Relaxed surfaces of GeZn7Be24Te32 (R3m)

Miller indices refer to the conventional cell with roughly a = 16.4 Å, c = 20.1 Å. A slab's termination, or an adsorbate's site, needn't be the most stable one. Unless it was free, the lattice is the bulk crystal's, which may come from another functional.

A (11-20) slab (48 Be, 2 Ge, 64 Te and 14 Zn atoms), relaxed in r2SCAN with the first 64 atoms held:
128
Lattice="11.5692 0 0 0 16.3614 0 0 0 28.6704" pbc="T T F"
Be 5.781 0.009 11.222
Te 1.523 1.976 11.213
Te 7.287 1.974 11.219
Zn 0.007 4.082 11.202
Zn 5.761 4.082 11.195
Te 1.51 6.212 11.207
Te 7.258 6.206 11.187
Be 0.05 8.194 11.183
Be 5.781 8.19 11.219
Te 1.523 10.157 11.227
Te 7.287 10.154 11.221
Zn 0.007 12.262 11.239
Zn 5.761 12.262 11.245
Te 1.51 14.393 11.234
Be 0.05 0.014 11.258
Te 7.258 14.387 11.253
Te 10.053 8.242 13.105
Te 4.288 0.006 13.189
Te 10.073 0.003 13.19
Be 8.642 6.148 13.203
Be 2.929 6.159 13.218
Te 4.285 8.204 13.18
Be 2.9 2.046 13.259
Be 8.676 2.041 13.262
Te 4.287 4.095 13.34
Te 10.076 4.085 13.327
Be 8.66 10.287 13.275
Be 2.903 14.315 13.281
Be 8.682 14.319 13.273
Be 2.835 10.233 13.354
Te 4.266 12.263 13.36
Te 10.079 12.288 13.358
Zn 5.788 0.005 15.311
Te 1.519 2.083 15.311
Te 7.291 2.131 15.311
Be 0.053 4.041 15.311
Be 5.779 4.09 15.311
Te 1.603 6.036 15.311
Te 7.27 6.068 15.311
Ge 10.583 6.786 15.311
Zn 5.765 8.191 15.311
Te 1.396 10.155 15.311
Te 7.276 10.316 15.311
Be 0.067 12.19 15.311
Be 5.773 12.286 15.311
Te 1.507 14.214 15.311
Te 7.289 14.245 15.311
Zn 0.011 16.328 15.311
Te 4.287 4.095 17.281
Te 10.076 4.085 17.294
Be 2.835 10.233 17.268
Be 8.66 10.287 17.346
Te 4.266 12.263 17.262
Te 10.079 12.288 17.263
Be 2.903 14.315 17.34
Be 8.682 14.319 17.348
Te 4.288 0.006 17.433
Te 10.073 0.003 17.432
Be 2.9 2.046 17.362
Be 8.676 2.041 17.36
Be 8.642 6.148 17.418
Be 2.929 6.159 17.403
Te 4.285 8.204 17.441
Te 10.053 8.242 17.516
Ge 11.285 16.355 6.819
Te 7.423 2.15 7.036
Te 1.606 6.003 7.019
Te 7.397 6.026 7.018
Te 7.4 10.348 7.038
Te 1.606 10.374 7.032
Te 1.515 2.053 7.094
Te 7.429 14.214 7.056
Te 1.522 14.309 7.11
Zn 6.19 0.001 7.597
Zn 0.405 8.189 7.569
Zn 6.178 8.187 7.586
Be 0.384 4.064 7.658
Be 6.199 4.084 7.667
Be 0.377 12.307 7.678
Be 6.196 12.287 7.69
Be 2.851 2.006 9.136
Te 4.249 4.069 9.055
Te 10.045 4.092 9.093
Be 2.876 6.133 9.116
Be 8.656 6.141 9.124
Be 2.87 10.246 9.136
Be 8.662 10.236 9.143
Te 4.256 12.299 9.086
Te 10.046 12.281 9.12
Be 8.675 2.021 9.15
Be 8.66 14.342 9.186
Be 2.846 14.356 9.165
Te 4.26 0.003 9.264
Te 10.108 0.001 9.287
Te 4.249 8.189 9.252
Te 10.047 8.185 9.253
Te 1.473 1.975 19.371
Te 7.255 1.974 19.372
Te 1.478 6.208 19.387
Te 7.223 6.204 19.411
Be 5.769 8.199 19.438
Te 1.484 10.172 19.359
Te 7.251 10.168 19.368
Te 1.473 14.389 19.36
Te 7.254 14.386 19.361
Be 5.78 16.358 19.429
Be 11.566 16.358 19.429
Zn 5.691 4.077 19.531
Zn 11.495 4.087 19.532
Be 0.047 8.2 19.478
Zn 5.68 12.281 19.489
Zn 11.481 12.273 19.504
Be 3.271 2.018 20.94
Be 9.058 2.019 20.935
Be 9.052 6.165 20.947
Be 3.271 10.217 20.932
Be 9.056 10.214 20.93
Be 3.269 14.347 20.929
Be 9.052 14.345 20.929
Be 3.281 6.169 20.954
Te 4.448 0.002 21.504
Te 10.231 0.001 21.502
Te 4.443 8.196 21.516
Te 10.227 8.188 21.51
Te 4.213 4.088 21.706
Te 10.004 4.093 21.697
Te 4.227 12.283 21.688
Te 10.007 12.278 21.689

A (11-20) slab (48 Be, 2 Ge, 64 Te and 14 Zn atoms), relaxed in r2SCAN with the first 64 atoms held:
128
Lattice="11.5692 0 0 0 16.3614 0 0 0 28.7742" pbc="T T F"
Zn 5.788 0.005 11.258
Te 1.519 2.083 11.258
Te 7.291 2.131 11.258
Be 0.053 4.041 11.258
Be 5.779 4.09 11.258
Te 1.603 6.036 11.258
Te 7.27 6.068 11.258
Ge 10.583 6.786 11.258
Zn 5.765 8.191 11.258
Te 1.396 10.155 11.258
Te 7.276 10.316 11.258
Be 0.067 12.19 11.258
Be 5.773 12.286 11.258
Te 1.507 14.214 11.258
Te 7.289 14.245 11.258
Zn 0.011 16.328 11.258
Te 4.287 4.095 13.228
Te 10.076 4.085 13.242
Be 2.835 10.233 13.215
Te 4.266 12.263 13.209
Te 10.079 12.288 13.211
Be 2.9 2.046 13.31
Be 8.676 2.041 13.307
Be 8.66 10.287 13.294
Be 2.903 14.315 13.287
Be 8.682 14.319 13.295
Te 4.288 0.006 13.38
Te 10.073 0.003 13.379
Be 8.642 6.148 13.366
Be 2.929 6.159 13.35
Te 4.285 8.204 13.389
Te 10.053 8.242 13.464
Be 0.05 0.014 15.311
Be 5.781 0.009 15.347
Te 7.287 1.974 15.349
Be 5.781 8.19 15.35
Te 1.523 10.157 15.341
Te 7.287 10.154 15.347
Zn 0.007 12.262 15.33
Zn 5.761 12.262 15.323
Te 1.51 14.393 15.335
Te 7.258 14.387 15.315
Te 1.523 1.976 15.355
Zn 0.007 4.082 15.367
Zn 5.761 4.082 15.373
Te 1.51 6.212 15.362
Te 7.258 6.206 15.381
Be 0.05 8.194 15.386
Te 10.053 0.061 17.233
Te 4.285 0.024 17.308
Te 4.288 8.187 17.317
Te 10.073 8.184 17.318
Be 2.929 14.339 17.346
Be 8.642 14.329 17.331
Be 8.66 2.106 17.403
Be 2.903 6.135 17.409
Be 8.682 6.138 17.401
Be 2.9 10.227 17.387
Be 8.677 10.221 17.39
Be 2.835 2.052 17.482
Te 4.266 4.082 17.488
Te 10.079 4.107 17.486
Te 4.287 12.275 17.468
Te 10.076 12.265 17.455
Te 7.333 6.24 6.992
Te 1.623 1.931 7.063
Te 7.406 1.923 7.059
Te 1.628 6.252 7.061
Te 1.648 10.135 7.066
Te 7.398 10.124 7.069
Te 1.615 14.43 7.073
Te 7.404 14.42 7.063
Zn 0.41 4.09 7.619
Zn 6.161 4.07 7.599
Zn 0.392 12.268 7.631
Zn 6.157 12.278 7.637
Be 0.405 -0.001 7.714
Be 0.467 8.207 7.731
Be 6.17 8.192 7.693
Be 6.193 16.349 7.706
Te 10.03 8.24 9.032
Te 10.055 0.002 9.138
Be 8.603 6.15 9.073
Be 2.923 6.153 9.127
Te 4.27 8.208 9.128
Te 4.278 16.358 9.13
Be 2.881 2.034 9.17
Be 8.651 2.033 9.17
Be 8.632 10.291 9.187
Be 2.875 14.312 9.182
Be 8.658 14.315 9.175
Te 4.26 4.084 9.297
Te 10.036 4.088 9.272
Be 2.805 10.242 9.262
Te 4.243 12.268 9.313
Te 10.048 12.286 9.311
Te 1.393 1.983 19.413
Te 7.265 2.128 19.414
Te 1.485 6.043 19.412
Te 7.257 6.071 19.41
Te 1.49 10.25 19.401
Te 7.261 10.304 19.404
Te 1.545 14.174 19.41
Te 7.244 14.251 19.365
Zn 5.7 0.007 19.549
Be 0.066 4.022 19.478
Be 5.77 4.102 19.476
Be 0.01 12.191 19.482
Be 5.784 12.279 19.459
Zn 11.496 8.14 19.56
Zn 5.708 8.186 19.551
Ge 10.677 15.267 19.56
Be 9.137 14.232 20.836
Be 3.219 2.113 20.9
Be 9.082 2.141 20.975
Be 3.288 6.119 20.972
Be 9.066 6.12 20.965
Be 9.063 10.24 20.972
Be 3.286 10.253 20.974
Be 3.33 14.344 21.028
Te 4.442 4.097 21.542
Te 10.256 4.132 21.545
Te 4.457 12.284 21.538
Te 10.258 12.223 21.567
Te 4.238 0.06 21.727
Te 4.239 8.192 21.734
Te 10.011 8.181 21.729
Te 9.998 0.113 21.848

A (01-12) slab (48 Be, 2 Ge, 64 Te and 14 Zn atoms), relaxed in r2SCAN with the first 53 atoms held:
128
Lattice="11.5692 0 0 0 16.3614 0 0 0 30.0481" pbc="T T F"
Be 0.067 0 12.534
Be 5.773 0 12.63
Te 4.266 1.951 12.607
Te 10.079 1.953 12.632
Zn 0.007 4.072 12.607
Zn 5.761 4.065 12.607
Te 4.287 6.21 12.62
Te 10.076 6.197 12.61
Be 0.053 8.181 12.566
Be 5.779 8.181 12.615
Te 4.287 10.151 12.62
Te 10.076 10.164 12.61
Zn 0.007 12.29 12.607
Zn 5.761 12.296 12.607
Te 4.266 14.41 12.607
Te 10.079 14.409 12.632
Te 1.507 0 14.558
Te 7.289 0 14.589
Te 1.603 8.181 14.561
Te 7.27 8.181 14.593
Be 2.903 2.029 14.66
Be 8.682 2.037 14.663
Te 1.51 4.077 14.737
Te 7.258 4.057 14.731
Be 2.929 6.088 14.684
Be 8.642 6.073 14.673
Be 2.929 10.273 14.684
Be 8.642 10.288 14.673
Te 1.51 12.285 14.737
Te 7.258 12.304 14.731
Be 2.903 14.332 14.66
Be 8.682 14.324 14.663
Ge 10.583 8.181 15.311
Zn 0.012 0 16.672
Zn 5.788 0 16.711
Te 4.288 2.122 16.711
Te 10.073 2.121 16.709
Be 0.05 4.053 16.719
Be 5.781 4.089 16.715
Te 4.285 6.05 16.729
Zn 5.765 8.181 16.716
Te 4.285 10.311 16.729
Be 0.05 12.309 16.719
Be 5.781 12.273 16.715
Te 4.288 14.239 16.711
Te 10.073 14.24 16.709
Te 10.053 5.975 16.767
Te 10.053 10.386 16.767
Te 1.523 4.097 18.682
Te 7.287 4.091 18.679
Te 1.396 8.181 18.68
Te 1.523 12.264 18.682
Te 7.287 12.27 18.679
Ge 0.245 0 8.146
Te 4.182 2.153 8.407
Te 4.196 6.018 8.42
Te 9.954 5.994 8.42
Te 4.196 10.344 8.42
Te 9.954 10.368 8.42
Te 4.182 14.209 8.407
Te 10.033 2.056 8.5
Te 10.033 14.306 8.5
Zn 11.159 8.181 8.95
Zn 5.407 0 8.981
Zn 5.406 8.181 8.984
Be 5.402 4.079 9.065
Be 11.187 4.059 9.058
Be 5.402 12.282 9.065
Be 11.187 12.302 9.058
Be 2.917 2.028 10.511
Te 1.533 4.087 10.483
Te 7.32 4.062 10.487
Be 2.929 6.133 10.523
Be 8.694 6.121 10.524
Be 2.929 10.228 10.523
Be 8.694 10.24 10.524
Te 1.533 12.275 10.483
Te 7.32 12.299 10.487
Be 2.917 14.334 10.511
Te 1.497 0 10.579
Be 8.73 2.004 10.571
Te 1.545 8.181 10.596
Be 8.73 14.357 10.571
Te 7.31 0 10.678
Te 7.326 8.181 10.662
Be 2.895 2.052 18.728
Be 8.682 2.052 18.73
Be 2.837 6.217 18.732
Be 2.837 10.144 18.732
Be 2.895 14.309 18.728
Be 8.682 14.309 18.73
Te 1.505 0 18.815
Te 7.295 0 18.834
Be 8.66 6.142 18.788
Te 7.276 8.181 18.845
Be 8.66 10.22 18.788
Te 10.099 1.976 20.75
Te 4.299 6.216 20.745
Te 4.299 10.146 20.745
Te 10.099 14.385 20.75
Be 0.002 0 20.814
Be 5.791 0 20.829
Te 4.316 1.973 20.75
Te 10.11 6.218 20.769
Be 0.082 8.181 20.751
Be 5.77 8.181 20.849
Te 10.11 10.143 20.769
Te 4.316 14.388 20.75
Zn 0.077 4.095 20.906
Zn 5.845 4.106 20.918
Zn 0.077 12.267 20.906
Zn 5.845 12.255 20.918
Be 2.511 2.021 22.314
Be 8.297 2.02 22.319
Be 2.511 6.173 22.32
Be 8.305 6.166 22.33
Be 2.511 10.189 22.32
Be 8.305 10.196 22.33
Be 2.511 14.34 22.314
Be 8.297 14.341 22.319
Te 1.337 0 22.882
Te 7.126 0 22.897
Te 1.334 8.181 22.893
Te 7.125 8.181 22.906
Te 1.566 4.091 23.074
Te 7.35 4.091 23.077
Te 1.566 12.271 23.074
Te 7.35 12.271 23.077
